Relaxed crystal structures

AgCuSF6 (Cmcm), relaxed in r2SCAN+rVV10:
{"group": "Cmcm", "cell": {"a": 6.991, "b": 12.026, "c": 6.064}, "sites": [["Ag", "4a", 0, 0, 0], ["Cu", "4c", 0, 0.4477, 0.25], ["S", "4c", 0, 0.764, 0.25], ["F", "8f", 0, 0.244, 0.0287], ["F", "8g", 0.1697, 0.6796, 0.25], ["F", "8g", 0.2396, 0.9419, 0.25]]}

AgCuSF6 (P1), relaxed in r2SCAN+rVV10:
{"group": "P1", "cell": {"a": 5.016, "b": 4.657, "c": 10.811, "alpha": 83.93, "beta": 97.63, "gamma": 88.04}, "sites": [["Cu", "1a", 0, 0, 0], ["Cu", "1a", 0.4968, 0.519, 0.013], ["F", "1a", 0.322, 0.1683, 0.0479], ["F", "1a", 0.8305, 0.2998, 0.0721], ["F", "1a", 0.678, 0.8391, 0.9511], ["F", "1a", 0.1711, 0.7027, 0.9334], ["Ag", "1a", 0.4706, 1.0828, 0.2807], ["Ag", "1a", 0.0006, 0.5731, 0.2628], ["F", "1a", 0.4706, 0.6076, 0.2007], ["S", "1a", -0.018, 1.0514, 0.3313], ["F", "1a", 0.0468, 0.9759, 0.4843], ["S", "1a", 0.5625, 0.5313, 0.6526], ["F", "1a", 0.836, 0.6576, 0.7036], ["F", "1a", 0.4042, 0.7886, 0.6966], ["F", "1a", 0.5579, 0.3485, 0.7846], ["F", "1a", 0.2888, 0.4024, 0.6015], ["F", "1a", 0.7211, 0.2713, 0.6085], ["F", "1a", 0.5671, 0.7087, 0.5199]]}

AgCuSF6 (P1), relaxed in r2SCAN+rVV10:
{"group": "P1", "cell": {"a": 5.108, "b": 4.671, "c": 40.277, "alpha": 88.07, "beta": 89.2, "gamma": 89.94}, "sites": [["S", "1a", 0.02, 0, 0], ["Ag", "1a", 0.3038, 0.288, 0.0311], ["Ag", "1a", 0.751, 0.7062, 0.0349], ["Ag", "1a", 0.2776, 0.6929, 0.9673], ["Ag", "1a", 0.7249, 0.2721, 0.9669], ["S", "1a", 0.5115, 0.4698, 0.079], ["S", "1a", 0.4935, 0.4817, 0.921], ["Ag", "1a", 0.0017, 0.4033, 0.0904], ["Ag", "1a", -0.0019, 0.5381, 0.9093], ["Ag", "1a", 0.4962, -0.0386, 0.0963], ["Ag", "1a", 0.4994, -0.0092, 0.9035], ["F", "1a", 1.0173, 0.8866, 0.1101], ["F", "1a", -0.0166, 0.0577, 0.8897], ["Cu", "1a", 0.4714, 0.49, 0.1651], ["Cu", "1a", 0.5296, 0.4533, 0.8347], ["Cu", "1a", 0.9759, -0.0103, 0.1617], ["Cu", "1a", 0.0251, 0.9533, 0.8381], ["F", "1a", 0.7809, 0.6696, 0.1791], ["F", "1a", 0.2202, 0.2734, 0.8207], ["F", "1a", 0.2843, 0.8131, 0.1791], ["F", "1a", 0.7165, 0.13, 0.8207], ["F", "1a", 0.1668, 0.3297, 0.1485], ["F", "1a", 0.8349, 0.613, 0.8511], ["F", "1a", 0.6618, 0.1784, 0.1486], ["F", "1a", 0.3388, 0.7643, 0.8514], ["Cu", "1a", 0.8094, 0.4854, 0.2329], ["Cu", "1a", 0.1916, 0.458, 0.7669], ["Cu", "1a", 0.3082, -0.0322, 0.2326], ["Cu", "1a", 0.6927, 0.9756, 0.7672], ["F", "1a", 1.109, 0.6549, 0.249], ["F", "1a", -0.1081, 0.2885, 0.7508], ["F", "1a", 0.6087, 0.7887, 0.2493], ["F", "1a", 0.3922, 0.1546, 0.7505], ["F", "1a", 0.5033, 0.2971, 0.2181], ["F", "1a", 0.4975, 0.6463, 0.7818], ["F", "1a", 1.0036, 0.1669, 0.2177], ["F", "1a", -0.0025, 0.7766, 0.7821], ["S", "1a", 0.1453, 0.0222, 0.3266], ["S", "1a", 0.8556, 0.9211, 0.6732], ["F", "1a", 0.4031, 0.17, 0.3384], ["F", "1a", 0.5978, 0.7734, 0.6614], ["F", "1a", 0.8885, -0.1229, 0.3144], ["F", "1a", 0.1124, 1.0662, 0.6854], ["F", "1a", 0.9808, 0.2875, 0.338], ["F", "1a", 0.0201, 0.6558, 0.6618], ["F", "1a", 0.3107, 0.7601, 0.3149], ["F", "1a", 0.6901, 0.1832, 0.6848], ["F", "1a", 0.1066, -0.1252, 0.362], ["F", "1a", 0.8944, 1.0685, 0.6378], ["F", "1a", 0.1839, 0.1747, 0.291], ["F", "1a", 0.8168, 0.7686, 0.7088], ["S", "1a", 0.5704, 0.4977, 0.4135], ["S", "1a", 0.4306, 0.4455, 0.5863], ["F", "1a", 0.8331, 0.644, 0.4238], ["F", "1a", 0.1679, 0.2992, 0.576], ["F", "1a", 0.3076, 0.3514, 0.4032], ["F", "1a", 0.6934, 0.5918, 0.5966], ["F", "1a", 0.4116, 0.7671, 0.4248], ["F", "1a", 0.5894, 0.1761, 0.5749], ["F", "1a", 0.7292, 0.2284, 0.4021], ["F", "1a", 0.2718, 0.7149, 0.5976], ["F", "1a", 0.5398, 0.3585, 0.4495], ["F", "1a", 0.4612, 0.5848, 0.5503], ["F", "1a", 0.601, 0.637, 0.3775], ["F", "1a", 0.4, 0.3063, 0.6223], ["S", "1a", 0.0005, -0.0284, 0.4999], ["F", "1a", 0.2632, 0.1169, 0.5104], ["F", "1a", 0.7378, 0.8263, 0.4894], ["F", "1a", 0.8419, 0.2411, 0.5112], ["F", "1a", 0.1591, 0.7022, 0.4885], ["F", "1a", 0.9684, 0.8316, 0.5358], ["F", "1a", 0.0326, 0.1117, 0.464]]}

AgCuF3 (Pnma), relaxed in r2SCAN+rVV10:
{"group": "Pbnm", "cell": {"a": 5.641, "b": 5.728, "c": 7.549}, "sites": [["Cu", "4b", 0.5, 0, 0], ["Ag", "4c", 0.9937, 0.039, 0.25], ["F", "4c", 0.0816, 0.4924, 0.25], ["F", "8d", 0.7333, 0.3082, 0.0415]]}

SF4 (P-421m), no spin, relaxed in r2SCAN+rVV10:
{"group": "P-42_1m", "cell": {"a": 5.107, "c": 5.756}, "sites": [["S", "2c", 0, 0.5, 0.163], ["F", "4e", 0.2343, 0.7343, 0.1818], ["F", "4e", 0.6653, 0.1653, 0.6634]]}

AgCuSF6 (P1), relaxed in r2SCAN+rVV10:
{"group": "P1", "cell": {"a": 5.149, "b": 5.014, "c": 10.428, "alpha": 85.97, "beta": 102.63, "gamma": 91.38}, "sites": [["Cu", "1a", 0, 0, 0], ["Cu", "1a", 0.5008, 0.5143, 0.0065], ["F", "1a", 0.2133, 0.3087, 0.0465], ["F", "1a", 0.7084, 0.191, 0.0374], ["F", "1a", 0.7836, 0.6993, 0.9549], ["F", "1a", 0.2785, 0.8189, 0.9506], ["Ag", "1a", 0.6908, 0.9917, 0.2569], ["Ag", "1a", 0.0578, 0.451, 0.2548], ["F", "1a", 0.6242, 0.5541, 0.2181], ["F", "1a", 0.0968, 0.8973, 0.2178], ["S", "1a", 0.415, 1.191, 0.371], ["F", "1a", 0.5816, 0.3723, 0.4811], ["F", "1a", 0.3364, 0.9699, 0.4737], ["S", "1a", 0.1156, 0.4459, 0.742], ["F", "1a", 0.3345, 0.645, 0.6887], ["F", "1a", 0.8646, 0.2428, 0.7767], ["F", "1a", 0.1002, 0.2827, 0.618], ["F", "1a", 0.9006, 0.6609, 0.6872]]}

AgCuSF6 (P1), relaxed in r2SCAN+rVV10:
{"group": "P1", "cell": {"a": 5.548, "b": 5.413, "c": 32.694, "alpha": 94.49, "beta": 91.07, "gamma": 89.47}, "sites": [["Cu", "1a", 0.5, 0, 0], ["Cu", "1a", -0.003, 0.5096, 0.0001], ["F", "1a", 0.7526, 0.2537, 0.0025], ["F", "1a", 0.2537, 0.2594, 1.0057], ["F", "1a", 0.2444, 0.757, 0.9955], ["F", "1a", 0.7453, 0.7484, -0.0086], ["Ag", "1a", 0.9937, 0.0361, 0.0596], ["Ag", "1a", 0.4933, 0.5266, 0.0603], ["F", "1a", 0.0117, 0.5909, 0.0644], ["F", "1a", 0.539, 0.9745, 0.0642], ["Cu", "1a", 0.5303, 0.061, 0.1234], ["Cu", "1a", 0.0296, 0.5612, 0.1234], ["F", "1a", 0.6989, 0.3542, 0.1166], ["F", "1a", 0.2009, 0.2604, 0.1144], ["F", "1a", 0.3563, 0.7701, 0.1295], ["F", "1a", 0.8552, 0.8595, 0.1319], ["Ag", "1a", 0.0781, 1.0847, 0.1836], ["Ag", "1a", 0.5772, 0.5966, 0.1835], ["F", "1a", 1.0449, 0.5367, 0.1836], ["F", "1a", 0.5304, 0.1417, 0.1836], ["Cu", "1a", 0.5478, 0.1184, 0.2445], ["Cu", "1a", 0.0479, 0.617, 0.2444], ["F", "1a", 0.7258, 0.4119, 0.2498], ["F", "1a", 0.2263, 0.3277, 0.2509], ["F", "1a", 0.3699, 0.8244, 0.2392], ["F", "1a", 0.8684, 0.9062, 0.2381], ["Ag", "1a", 1.0178, 0.1483, 0.3043], ["Ag", "1a", 0.518, 0.6428, 0.3043], ["F", "1a", 0.0546, 0.692, 0.3057], ["F", "1a", 0.5608, 1.1014, 0.3059], ["Cu", "1a", 0.5612, 0.1763, 0.366], ["Cu", "1a", 0.0599, 0.6738, 0.3659], ["F", "1a", 0.7241, 0.4747, 0.3599], ["F", "1a", 0.2249, 0.3688, 0.3595], ["F", "1a", 0.3952, 0.8774, 0.3714], ["F", "1a", 0.8961, 0.9808, 0.3716], ["Ag", "1a", 0.11, 1.2008, 0.4249], ["Ag", "1a", 0.6048, 0.7036, 0.4252], ["F", "1a", 1.0491, 0.6471, 0.4245], ["F", "1a", 0.5508, 0.2575, 0.4248], ["S", "1a", 0.0483, 0.1596, 0.4963], ["S", "1a", 0.356, 0.1326, 0.5272], ["S", "1a", 0.5494, 0.8084, 0.4972], ["S", "1a", -0.1341, 0.8596, 0.525], ["S", "1a", 0.7343, 0.5102, 0.6277], ["F", "1a", -0.0069, 0.6275, 0.6305], ["F", "1a", 0.4753, 0.393, 0.6247], ["F", "1a", 0.6255, 0.7617, 0.6142], ["F", "1a", 0.8421, 0.2578, 0.6408], ["F", "1a", 0.6927, 0.5992, 0.6739], ["F", "1a", 0.7769, 0.4211, 0.5813], ["S", "1a", 0.2724, 0.0946, 0.7169], ["F", "1a", 0.5443, 0.175, 0.7178], ["F", "1a", 0.0005, 1.0142, 0.7159], ["F", "1a", 0.1952, 0.3584, 0.7039], ["F", "1a", 0.3497, 0.8309, 0.7298], ["F", "1a", 0.2506, 1.1898, 0.7634], ["F", "1a", 0.2942, -0.0007, 0.6703], ["S", "1a", 0.8003, 0.6731, 0.8036], ["F", "1a", 0.0665, 0.7703, 0.804], ["F", "1a", 0.534, 0.5756, 0.8027], ["F", "1a", 0.7048, 0.9371, 0.7937], ["F", "1a", 0.8958, 0.4098, 0.8135], ["F", "1a", 0.7816, 0.7507, 0.8508], ["F", "1a", 0.8189, 0.5954, 0.7563], ["S", "1a", 0.3467, 0.2853, 0.8972], ["F", "1a", 0.5921, 0.2606, 0.8738], ["F", "1a", 0.099, 1.3071, 0.9204], ["F", "1a", 0.4732, 0.4439, 0.9332], ["F", "1a", 0.2824, 0.5274, 0.8755], ["F", "1a", 0.4093, 1.0404, 0.9189], ["F", "1a", 0.2201, 0.1239, 0.8609]]}

AgCuSF6 (P1), relaxed in r2SCAN+rVV10:
{"group": "P1", "cell": {"a": 5.132, "b": 4.755, "c": 39.022, "alpha": 88.8, "beta": 85.35, "gamma": 89.88}, "sites": [["S", "1a", 0.165, 0.872, 0.021], ["S", "1a", 0.8089, 0.0466, 0.0271], ["S", "1a", 0.7944, 0.3793, 0.9878], ["S", "1a", 0.1501, 0.5534, 0.9816], ["Ag", "1a", 0.2542, 0.7393, 0.0854], ["Ag", "1a", 0.6862, 0.254, 0.9248], ["Ag", "1a", 0.8261, 0.2421, 0.0864], ["Ag", "1a", 0.1553, 0.7063, 0.9178], ["F", "1a", 0.3205, 0.2545, 0.0752], ["F", "1a", 0.6642, 0.7543, 0.9285], ["F", "1a", 0.718, 0.7095, 0.083], ["F", "1a", 0.2255, 0.1865, 0.9273], ["Ag", "1a", 0.3442, 0.1734, 0.1346], ["Ag", "1a", 0.6074, 0.8591, 0.8699], ["Ag", "1a", 0.8259, 0.8091, 0.138], ["Ag", "1a", 0.1067, 0.2246, 0.8708], ["F", "1a", 0.3624, 0.6581, 0.1458], ["F", "1a", 0.5709, 0.3723, 0.864], ["F", "1a", 0.8815, 0.3237, 0.1447], ["F", "1a", 0.0656, 0.7112, 0.8594], ["Cu", "1a", 0.3105, 0.7335, 0.203], ["Cu", "1a", 0.6285, 0.3243, 0.8039], ["Cu", "1a", 0.8106, 0.243, 0.2034], ["Cu", "1a", 0.1288, 0.8153, 0.8031], ["F", "1a", 0.5081, 0.0643, 0.1896], ["F", "1a", 0.4313, 0.9948, 0.8168], ["F", "1a", 1.0063, 0.9181, 0.1902], ["F", "1a", -0.0677, 0.1404, 0.8169], ["F", "1a", 1.1119, 0.4145, 0.2188], ["F", "1a", -0.1742, 0.643, 0.7881], ["F", "1a", 0.6133, 0.5586, 0.2183], ["F", "1a", 0.3274, 0.4994, 0.7882], ["Cu", "1a", 0.1139, 0.2344, 0.2743], ["Cu", "1a", 0.8249, 0.8228, 0.7324], ["Cu", "1a", 0.6149, 0.7187, 0.274], ["Cu", "1a", 0.3243, 0.3386, 0.7327], ["F", "1a", 0.4044, 0.4116, 0.2897], ["F", "1a", 0.5347, 0.6456, 0.7169], ["F", "1a", 0.9041, 0.5364, 0.2906], ["F", "1a", 0.0349, 0.5208, 0.7162], ["F", "1a", 0.8175, 0.0422, 0.26], ["F", "1a", 0.1213, 1.0151, 0.7468], ["F", "1a", 0.3179, 0.9175, 0.2594], ["F", "1a", 0.6214, 0.1398, 0.7472], ["S", "1a", 0.3976, 0.7976, 0.3702], ["S", "1a", 0.5399, 0.2597, 0.6365], ["F", "1a", 0.649, 0.9417, 0.3824], ["F", "1a", 0.2885, 0.1158, 0.6243], ["F", "1a", 0.1475, 0.6559, 0.3576], ["F", "1a", 0.7901, 0.4012, 0.6491], ["F", "1a", 0.2301, 0.0622, 0.3817], ["F", "1a", 0.7072, 0.995, 0.625], ["F", "1a", 0.5661, 0.5361, 0.3584], ["F", "1a", 0.3715, 0.5214, 0.6483], ["F", "1a", 0.3382, 0.6589, 0.4069], ["F", "1a", 0.5995, 0.3983, 0.5998], ["F", "1a", 0.4572, 0.941, 0.3333], ["F", "1a", 0.48, 0.1163, 0.6734], ["S", "1a", 0.7759, 0.2857, 0.4591], ["S", "1a", 0.1617, 0.7716, 0.5476], ["F", "1a", 0.0333, 0.4292, 0.4695], ["F", "1a", 0.9042, 0.6281, 0.5372], ["F", "1a", 0.5184, 0.1423, 0.4488], ["F", "1a", 0.4192, 0.9151, 0.5579], ["F", "1a", 0.6144, 0.5546, 0.4705], ["F", "1a", 0.3232, 0.5027, 0.5362], ["F", "1a", 0.9374, 1.0169, 0.4478], ["F", "1a", 0.0001, 0.0404, 0.5589], ["F", "1a", 0.7258, 0.1569, 0.4966], ["F", "1a", 0.2117, 0.9004, 0.5101], ["F", "1a", 0.826, 0.4145, 0.4217], ["F", "1a", 0.1116, 0.6429, 0.585]]}

AgCuSF6 (P-1), relaxed in r2SCAN+rVV10:
{"group": "P-1", "cell": {"a": 5.058, "b": 4.653, "c": 40.3, "alpha": 92.29, "beta": 88.54, "gamma": 90.43}, "sites": [["S", "1c", 0, 0.5, 0], ["Ag", "1e", 0.5, 0.5, 0], ["Ag", "1a", 0, 0, 0], ["Ag", "2i", 0.1749, 0.6943, 0.0543], ["S", "2i", 0.5026, 0.1702, 0.0662], ["Ag", "2i", -0.0151, 0.1809, 0.0869], ["Ag", "2i", 0.6107, 0.6771, 0.0913], ["F", "2i", 0.0665, 0.6469, 0.1114], ["Cu", "2i", 0.4987, 0.3151, 0.1621], ["Cu", "2i", 0.0038, 0.82, 0.161], ["F", "2i", 0.8077, 0.5031, 0.1774], ["F", "2i", 0.3129, 0.6462, 0.178], ["F", "2i", 0.1928, 0.1446, 0.1457], ["F", "2i", 0.6924, -0.0073, 0.1447], ["Cu", "2i", 0.8297, 0.3514, 0.2312], ["Cu", "2i", 0.3298, 0.8328, 0.2311], ["F", "2i", 0.1307, 0.5278, 0.2481], ["F", "2i", 0.6316, 0.6683, 0.2479], ["F", "2i", 0.5237, 0.1549, 0.2156], ["F", "2i", 0.0233, 0.0205, 0.216], ["S", "2i", 0.164, -0.057, 0.3255], ["F", "2i", 0.4233, 0.101, 0.3374], ["F", "2i", 0.9058, 0.7876, 0.3133], ["F", "2i", -0.0031, 0.215, 0.337], ["F", "2i", 0.3321, 0.6741, 0.3138], ["F", "2i", 0.1215, 0.8167, 0.3609], ["F", "2i", 0.2066, 0.0744, 0.29], ["S", "2i", 0.5793, 0.4722, 0.413], ["F", "2i", 0.8433, 0.6281, 0.4235], ["F", "2i", 0.3153, 0.3163, 0.4025], ["F", "2i", 0.4174, 0.7477, 0.4244], ["F", "2i", 0.7413, 0.1968, 0.4015], ["F", "2i", 0.5447, 0.3535, 0.4489], ["F", "2i", 0.614, 0.591, 0.3771], ["S", "1b", 0, 0, 0.5], ["F", "2i", 0.2639, 0.1553, 0.5106], ["F", "2i", 0.8382, 0.2756, 0.5114], ["F", "2i", 0.9641, 0.8808, 0.5358]]}

Ag2S (P1), no spin, relaxed in r2SCAN+rVV10:
{"group": "P1", "cell": {"a": 4.448, "b": 4.355, "c": 6.633, "alpha": 78.96, "beta": 82.48, "gamma": 80.01}, "sites": [["S", "1a", 0.02, 0, 0], ["S", "1a", 0.3471, 0.3797, 0.4672], ["Ag", "1a", 0.3303, 0.3786, 0.0823], ["Ag", "1a", 0.7033, 0.7044, 0.2609], ["Ag", "1a", 0.2643, 0.7859, 0.6852], ["Ag", "1a", 0.7139, 0.2205, 0.7186]]}

AgCuSF6 (P21), relaxed in r2SCAN+rVV10:
{"group": "P2_1", "cell": {"a": 5.147, "b": 5.007, "c": 27.968, "beta": 92.59}, "sites": [["Ag", "2a", 0.0434, 0, 0.0993], ["Ag", "2a", 0.113, 0.7163, 0.9983], ["Ag", "2a", 0.4953, 0.3607, 0.0954], ["Cu", "2a", -0.0271, 0.9658, 0.809], ["Cu", "2a", 0.3146, 0.2598, 0.9527], ["Cu", "2a", 0.5323, 0.9463, 0.1896], ["S", "2a", 0.0189, 0.9962, 0.9204], ["S", "2a", 0.2112, 0.2122, 0.3161], ["S", "2a", 0.2591, 0.3087, 0.562], ["F", "2a", -0.0054, 0.6466, 0.4278], ["F", "2a", 0.0281, 0.8596, 0.6627], ["F", "2a", 0.0361, 0.1313, 0.2706], ["F", "2a", 0.1132, 0.5771, 0.5724], ["F", "2a", 0.1323, 0.9463, 0.3415], ["F", "2a", 0.1687, 0.3303, 0.5076], ["F", "2a", 0.2271, 0.7685, 0.2047], ["F", "2a", 0.1694, 0.6532, 0.8235], ["F", "2a", 0.3279, 0.2676, 0.1772], ["F", "2a", 0.2911, 0.4769, 0.2902], ["F", "2a", 0.2652, 0.1492, 0.7894], ["F", "2a", 0.3492, 0.2869, 0.6163], ["F", "2a", 0.4054, 0.0407, 0.5514], ["F", "2a", 0.3849, 0.2934, 0.3614], ["F", "2a", 0.4808, 0.8684, 0.115], ["F", "2a", 0.4506, 0.0645, 0.2946], ["F", "2a", 0.4639, 0.0381, 0.0213], ["F", "2a", 0.4872, 0.971, 0.4483]]}
